Relaxed crystal structures

MgSb4Se7 (C2/m), relaxed in r2SCAN+rVV10:
{"group": "C2/m", "cell": {"a": 13.326, "b": 4.019, "c": 12.478, "beta": 105.13}, "sites": [["Mg", "2a", 0, 0, 0], ["Sb", "4i", 0.1251, 0, 0.4384], ["Sb", "4i", 0.3304, 0, 0.155], ["Se", "2d", 0, 0.5, 0.5], ["Se", "4i", 0.0262, 0, 0.7974], ["Se", "4i", 0.2599, 0, 0.6401], ["Se", "4i", 0.3503, 0, 0.9516]]}

RbSb2Se4 (P-1), relaxed in r2SCAN+rVV10:
{"group": "P-1", "cell": {"a": 6.486, "b": 7.04, "c": 9.636, "alpha": 80.87, "beta": 85.76, "gamma": 74.5}, "sites": [["Rb", "2i", 0.1759, 0.183, 0.0618], ["Sb", "2i", 0.1595, 0.1858, 0.5436], ["Sb", "2i", 0.439, 0.5999, 0.6678], ["Se", "2i", 0.0871, 0.4881, 0.7148], ["Se", "2i", 0.2182, 0.8527, 0.3847], ["Se", "2i", 0.3232, 0.9335, 0.771], ["Se", "2i", 0.3926, 0.5944, 0.0847]]}

CdSb2S4 (C2/m), relaxed in r2SCAN+rVV10:
{"group": "C2/m", "cell": {"a": 12.883, "b": 3.851, "c": 7.93, "beta": 106.68}, "sites": [["Cd", "2a", 0, 0, 0], ["Sb", "4i", 0.2474, 0, 0.7591], ["S", "4i", 0.1415, 0, 0.3225], ["S", "4i", 0.3706, 0, 0.0646]]}

CdSb2S4 (C2/m), relaxed in r2SCAN+rVV10:
{"group": "C2/m", "cell": {"a": 13.057, "b": 3.872, "c": 14.969, "beta": 114.73}, "sites": [["Cd", "2a", 0, 0, 0], ["Cd", "2c", 0, 0, 0.5], ["Sb", "4i", 0.3511, 0, 0.1313], ["Sb", "4i", 0.229, 0, 0.3725], ["S", "4i", -0.0019, 0, 0.1725], ["S", "4i", 0.3365, 0, 0.9605], ["S", "4i", 0.8268, 0, 0.3216], ["S", "4i", 0.6177, 0, 0.4572]]}

ScSbS3 (P21/m), relaxed in r2SCAN+rVV10:
{"group": "P2_1/m", "cell": {"a": 6.814, "b": 3.745, "c": 9.112, "beta": 90.61}, "sites": [["Sc", "2e", 0.068, 0.25, 0.1784], ["Sb", "2e", 0.4193, 0.25, 0.8013], ["S", "2e", 0.0942, 0.25, 0.6704], ["S", "2e", 0.4033, 0.25, 0.3361], ["S", "2e", 0.7871, 0.25, 0.9872]]}

ScSbS3 (Pnma), relaxed in r2SCAN+rVV10:
{"group": "Pnma", "cell": {"a": 9.38, "b": 3.749, "c": 13.063}, "sites": [["Sc", "4c", 0.155, 0.25, 0.0385], ["Sb", "4c", 0.0404, 0.25, 0.6555], ["S", "4c", 0.1634, 0.25, 0.4822], ["S", "4c", 0.2959, 0.25, 0.2124], ["S", "4c", 0.494, 0.25, 0.6146]]}

MgSb2Se4 (C2/m), relaxed in r2SCAN+rVV10:
{"group": "C2/m", "cell": {"a": 13.317, "b": 3.97, "c": 15.591, "beta": 114.77}, "sites": [["Mg", "2a", 0, 0, 0], ["Mg", "2c", 0, 0, 0.5], ["Sb", "4i", 0.3594, 0, 0.1307], ["Sb", "4i", 0.2355, 0, 0.3763], ["Se", "4i", 0.0124, 0, 0.175], ["Se", "4i", 0.3422, 0, 0.9579], ["Se", "4i", 0.8348, 0, 0.3216], ["Se", "4i", 0.6071, 0, 0.4513]]}
